Relaxed crystal structures

NiCu15 (P-6m2), relaxed in r2SCAN:
{"group": "P-6m2", "cell": {"a": 5.042, "c": 8.27}, "sites": [["Ni", "1a", 0, 0, 0], ["Cu", "1b", 0, 0, 0.5], ["Cu", "2h", "1/3", "2/3", 0.2501], ["Cu", "3j", 0.5, 0.5, 0], ["Cu", "3k", 0.5003, 0.4997, 0.5], ["Cu", "6n", 0.8341, 0.1659, 0.2489]]}
